Relaxed point defects in Mg2HgTe3 (Cmc21)

Each is one defect in a periodic cell, named by the atoms that it adds and removes. Nearby atoms may have rearranged, and its site needn't be the most stable one. Unless it was free, the lattice is the bulk crystal's, which may come from another functional.

One Mg vacancy (Hg12Mg23Te36), relaxed in r2SCAN:
71
Lattice="13.7765 0 0 13.7765 0 -15.0623 -6.8883 11.9238 7.5312" pbc="T T T"
Te 16.204 2.707 -12.46
Te 20.727 2.542 -12.273
Te 11.494 2.704 -12.281
Mg 23.027 1.319 -11.298
Mg 18.351 1.361 -11.337
Mg 16.092 5.202 -11.309
Hg 20.649 5.178 -11.296
Mg 11.418 5.336 -11.346
Hg 13.986 1.75 -11.189
Te 9.258 1.25 -8.493
Te 18.366 1.28 -8.532
Te 16.03 5.239 -8.51
Te 11.441 5.286 -8.54
Te 18.342 9.137 -8.504
Te 9.27 9.267 -8.511
Te 13.725 1.263 -8.418
Te 20.65 5.28 -8.436
Te 13.81 9.363 -8.434
Mg 16.067 2.582 -7.628
Mg 11.478 2.668 -7.557
Mg 9.188 6.605 -7.576
Hg 6.918 2.578 -7.497
Mg 18.302 6.499 -7.51
Hg 13.741 6.674 -7.545
Mg 16.161 10.597 -7.504
Mg 11.511 10.727 -7.539
Hg 6.913 9.894 -7.163
Te 16.287 2.63 -4.854
Te 11.458 2.742 -4.751
Te 9.116 6.7 -4.773
Te 6.965 2.569 -4.653
Te 4.524 6.611 -4.695
Te 13.729 6.609 -4.703
Te 11.401 10.623 -4.73
Te 16.131 10.597 -4.706
Te 6.828 10.693 -4.544
Mg 16.009 5.213 -3.914
Mg 11.378 5.379 -3.824
Hg 13.741 9.321 -3.803
Mg 4.69 1.263 -3.659
Mg 9.286 1.292 -3.744
Hg 6.868 5.261 -3.723
Mg 4.587 9.229 -3.7
Mg 9.123 9.309 -3.746
Hg 13.879 1.758 -3.64
Te 1.85 4.936 -1.076
Te 9.56 1.288 -0.952
Te 11.236 5.419 -1.024
Te 4.544 1.398 -0.912
Te 14.441 2.383 -0.884
Te 6.833 5.171 -0.892
Te 4.493 9.008 -0.89
Te 9.13 9.282 -0.932
Te 13.762 9.337 -0.931
Hg 7.024 2.32 -0.135
Mg 11.711 2.894 -0.007
Mg 8.989 6.673 0.036
Hg 13.527 6.704 0.017
Mg 2.33 10.547 0.025
Mg 11.43 10.599 0.004
Mg 4.507 6.317 0.054
Hg 6.782 10.484 0.175
Te 0.003 6.566 2.842
Te 4.554 6.605 2.812
Te 9.133 6.69 2.823
Te -2.341 10.594 2.803
Te 2.338 10.589 2.823
Te 6.844 10.797 3.007
Mg 4.624 9.259 3.731
Mg 9.112 9.333 3.734
Hg -0.021 9.248 3.777
